Relaxed structures from a DFT study of gaseous ZrF4(PH3); name: tetrafluoro(phosphine)zirconium

They can include metastable forms and fragments. An ion may have rearranged or come apart. Learned potentials proposed many of the starting structures.

The neutral form of ZrF4(PH3) (4 F, 3 H, 1 P and 1 Zr atoms, singlet), relaxed in ωB97X-D3(BJ):
9
pbc="F F F"
Zr -1.264 -0.671 -0.039
F -0.096 -2.007 -0.767
F -1.607 0.845 -1.163
F -2.949 -1.567 -0.079
F -1.068 -0.309 1.835
P 1.294 0.687 0.038
H 1.353 2 0.539
H 2.338 0.13 0.797
H 1.999 0.893 -1.162

The cation of ZrF4(PH3) (4 F, 3 H, 1 P and 1 Zr atoms, charge +1, doublet), relaxed in ωB97X-D3(BJ):
9
pbc="F F F"
Zr -1.491 -1.273 -0.664
F -0.972 -2.99 -0.114
F -1.506 -1.119 -2.534
F -3.124 -0.753 0.1
F -0.089 -0.015 0.009
P 1.647 1.406 0.51
H 0.688 2.132 1.218
H 2.131 0.352 1.287
H 2.717 2.26 0.187

The anion of ZrF4(PH3) (4 F, 3 H, 1 P and 1 Zr atoms, charge -1, doublet), relaxed in ωB97X-D3(BJ):
9
pbc="F F F"
Zr -1.168 -0.536 -0.077
F -0.149 -1.851 -1.172
F -1.943 0.549 -1.543
F -2.382 -1.914 0.655
F -1.491 0.71 1.443
P 1.256 0.636 0.022
H 1.506 1.072 1.34
H 2.256 -0.35 -0.108
H 2.114 1.683 -0.561

The neutral form of ZrF3(PH3) (3 F, 3 H, 1 P and 1 Zr atoms, doublet), relaxed in ωB97X-D3(BJ):
8
pbc="F F F"
Zr -0.737 0.506 1.218
F -1.389 1.813 -0.054
F -2.105 0.071 2.508
F 1.022 0.346 2.014
P 0.582 -0.471 -1.011
H -0.217 -0.773 -2.127
H 1.228 -1.711 -0.867
H 1.615 0.22 -1.68

The cation of ZrF3(PH3) (3 F, 3 H, 1 P and 1 Zr atoms, charge +1, singlet), relaxed in ωB97X-D3(BJ):
8
pbc="F F F"
Zr -0.593 0.66 1.132
F -1.301 2.216 0.386
F -1.851 -0.576 1.742
F 0.883 0.911 2.245
P 0.531 -0.599 -1.028
H -0.356 -0.906 -2.069
H 1.137 -1.83 -0.74
H 1.549 0.124 -1.667

The anion of ZrF3(PH3) (3 F, 3 H, 1 P and 1 Zr atoms, charge -1, singlet), relaxed in ωB97X-D3(BJ):
8
pbc="F F F"
Zr -0.959 0.458 1.063
F -1.508 1.735 -0.349
F -2.544 -0.008 2.135
F 0.64 0.24 2.211
P 0.812 -0.325 -0.871
H 0.158 -0.711 -2.055
H 1.403 -1.563 -0.561
H 1.999 0.176 -1.573
